Relaxed surfaces of CsLa3Ir3Si10 (Cmcm)

Miller indices refer to the conventional cell with roughly a = 4.3 Å, b = 74.3 Å, c = 4.3 Å. A slab's termination, or an adsorbate's site, needn't be the most stable one. Unless it was free, the lattice is the bulk crystal's, which may come from another functional.

A (010) slab (2 Cs, 6 Ir, 6 La and 20 Si atoms), relaxed in r2SCAN:
34
Lattice="4.2839 0 0 0 4.3083 0 0 0 50.4524" pbc="T T F"
Cs 1.071 0 8.149
Si 3.213 2.154 9.924
Si 3.213 0 11.185
Si 1.071 2.154 11.193
Ir 1.071 0 12.29
La 3.213 2.154 13.728
Si 1.071 0 14.642
Si 3.213 0 16.114
Si 1.071 2.154 16.11
Ir 3.213 2.154 17.17
La 1.071 0 18.711
Si 3.213 2.154 19.549
Si 3.213 0 21.035
Si 1.071 2.154 21.045
Ir 1.071 0 22.101
La 3.213 2.154 23.513
Si 1.071 0 24.538
Si 3.213 0 25.914
La 1.071 2.154 26.939
Ir 3.213 0 28.352
Si 1.071 0 29.418
Si 3.213 2.154 29.407
Si 1.071 2.154 30.903
La 3.213 0 31.741
Ir 1.071 2.154 33.282
Si 1.071 0 34.339
Si 3.213 2.154 34.342
Si 3.213 0 35.81
La 1.071 2.154 36.724
Ir 3.213 0 38.162
Si 1.071 0 39.267
Si 3.213 2.154 39.259
Si 1.071 2.154 40.529
Cs 3.213 0 42.303

A (010) slab with Cs2 beyond the crystal's formula (6 Cs, 12 Ir, 12 La and 40 Si atoms), relaxed in r2SCAN:
70
Lattice="6.0756 0 0 0.0344 6.0755 0 0 0 56.6916" pbc="T T F"
Cs 5.335 0.745 6.3
Cs 2.284 0.758 11.208
Cs 5.339 3.796 11.208
Si 5.322 0.758 13.034
Si 2.301 3.796 13.046
Si 0.772 2.276 14.296
Si 3.812 2.276 14.303
Si 0.79 5.316 14.303
Si 3.83 5.316 14.296
Ir 2.284 0.758 15.408
Ir 5.339 3.796 15.408
La 5.321 0.759 16.839
La 2.301 3.796 16.836
Si 2.283 0.759 17.757
Si 5.339 3.796 17.757
Si 0.773 2.278 19.232
Si 3.811 2.278 19.23
Si 0.79 5.315 19.23
Si 3.828 5.315 19.232
Ir 5.321 0.759 20.289
Ir 2.301 3.796 20.289
La 2.283 0.759 21.827
La 5.338 3.797 21.827
Si 5.321 0.759 22.666
Si 2.3 3.797 22.666
Si 0.773 2.278 24.151
Si 3.81 2.278 24.163
Si 0.79 5.316 24.163
Si 3.828 5.316 24.151
Ir 2.283 0.759 25.221
Ir 5.338 3.797 25.221
La 5.321 0.759 26.628
La 2.3 3.797 26.628
Si 2.283 0.759 27.653
Si 5.338 3.797 27.653
Si 0.772 2.278 29.039
Si 3.827 5.316 29.039
La 3.81 2.279 30.063
La 0.789 5.316 30.064
Ir 0.772 2.279 31.471
Ir 3.827 5.316 31.471
Si 2.282 0.76 32.541
Si 5.32 0.76 32.529
Si 2.3 3.798 32.529
Si 5.337 3.798 32.541
Si 3.81 2.279 34.026
Si 0.789 5.317 34.026
La 0.772 2.279 34.864
La 3.827 5.317 34.864
Ir 3.809 2.279 36.403
Ir 0.789 5.317 36.403
Si 2.282 0.76 37.46
Si 5.32 0.76 37.462
Si 2.299 3.798 37.462
Si 5.337 3.798 37.46
Si 0.772 2.279 38.934
Si 3.827 5.317 38.934
La 3.809 2.279 39.855
La 0.789 5.317 39.852
Ir 0.771 2.279 41.284
Ir 3.826 5.317 41.284
Si 2.28 0.759 42.396
Si 5.321 0.759 42.389
Si 2.298 3.799 42.389
Si 5.338 3.799 42.396
Si 3.809 2.279 43.646
Si 0.788 5.317 43.657
Cs 0.771 2.28 45.483
Cs 3.826 5.317 45.483
Cs 0.775 5.33 50.392

A (010) slab with Cs2 beyond the crystal's formula (4 Cs, 6 Ir, 6 La and 20 Si atoms), relaxed in r2SCAN:
36
Lattice="4.2839 0 0 0 4.3083 0 0 0 56.6916" pbc="T T F"
Cs 3.213 0 6.209
Cs 1.071 2.154 11.209
Si 3.213 0 13.055
Si 1.071 0 14.312
Si 3.213 2.154 14.304
Ir 1.071 2.154 15.415
La 3.213 0 16.842
Si 1.071 2.154 17.765
Si 1.071 0 19.231
Si 3.213 2.154 19.235
Ir 3.213 0 20.292
La 1.071 2.154 21.831
Si 3.213 0 22.671
Si 1.071 0 24.166
Si 3.213 2.154 24.155
Ir 1.071 2.154 25.221
La 3.213 0 26.632
Si 1.071 2.154 27.658
Si 3.213 2.154 29.033
La 1.071 0 30.059
Ir 3.213 2.154 31.47
Si 3.213 0 32.526
Si 1.071 2.154 32.537
Si 1.071 0 34.021
La 3.213 2.154 34.86
Ir 1.071 0 36.4
Si 3.213 0 37.46
Si 1.071 2.154 37.457
Si 3.213 2.154 38.927
La 1.071 0 39.849
Ir 3.213 2.154 41.277
Si 3.213 0 42.38
Si 1.071 2.154 42.388
Si 1.071 0 43.637
Cs 3.213 2.154 45.482
Cs 1.071 0 50.483
